Relaxed structures from a DFT study of HF adsorbed on bare zinc-blende ZnS(110)

They can include metastable forms and reference structures, such as a clean host or a free molecule. Learned potentials proposed many of the starting structures, and made any amorphous part.

A slab (FHS30Zn30), relaxed in r2SCAN+rVV10 with the first 24 atoms held:
62
Lattice="11.3905 0 0 0 10.7391 0 0 0 25" pbc="T T F"
S 1.899 3.935 5
S 5.695 3.935 5.001
S 9.492 3.935 5
S 1.899 9.304 5
S 5.695 9.304 5.001
S 9.492 9.304 5
Zn 0 5.002 5.55
Zn 3.797 5.002 5.551
Zn 7.594 5.002 5.551
Zn 0 10.371 5.551
Zn 3.797 10.371 5.551
Zn 7.594 10.371 5.551
S 0 1.351 7.039
S 3.797 1.351 7.039
S 7.594 1.351 7.039
Zn 1.899 2.704 6.959
Zn 5.695 2.704 6.959
Zn 9.492 2.704 6.959
S 0 6.721 7.039
S 3.797 6.72 7.039
S 7.594 6.72 7.039
Zn 1.899 8.074 6.959
Zn 5.695 8.073 6.959
Zn 9.492 8.074 6.959
S 1.897 4.009 8.93
S 5.7 4.026 8.912
S 9.5 4.009 8.935
Zn 0.007 5.384 8.943
Zn 3.788 5.377 8.932
Zn 7.609 5.378 8.936
S 1.892 9.366 8.934
S 5.698 9.365 8.931
S 9.488 9.363 8.939
Zn 3.791 10.717 8.926
Zn 7.593 10.731 8.932
Zn 11.387 10.731 8.932
S 0 1.348 10.822
S 3.793 1.347 10.787
S 7.592 1.348 10.827
Zn 5.681 2.682 10.819
S 0.019 6.735 10.843
S 3.795 6.732 10.825
S 7.586 6.703 10.849
Zn 1.901 2.694 10.891
Zn 9.494 2.694 10.895
Zn 1.92 8.124 10.948
Zn 5.693 8.091 10.919
Zn 9.495 8.065 10.92
Zn 3.735 5.014 12.287
Zn 7.602 4.972 12.318
Zn 11.374 5.003 12.308
Zn 0.031 10.382 12.335
Zn 7.609 10.361 12.321
Zn 3.86 10.55 12.498
S 5.645 3.917 12.812
S 1.874 3.917 12.863
S 9.488 3.909 12.873
S 5.718 9.299 12.864
S 9.517 9.312 12.865
S 1.95 9.368 12.886
H 4.781 2.197 13.704
F 4.317 1.411 14.001
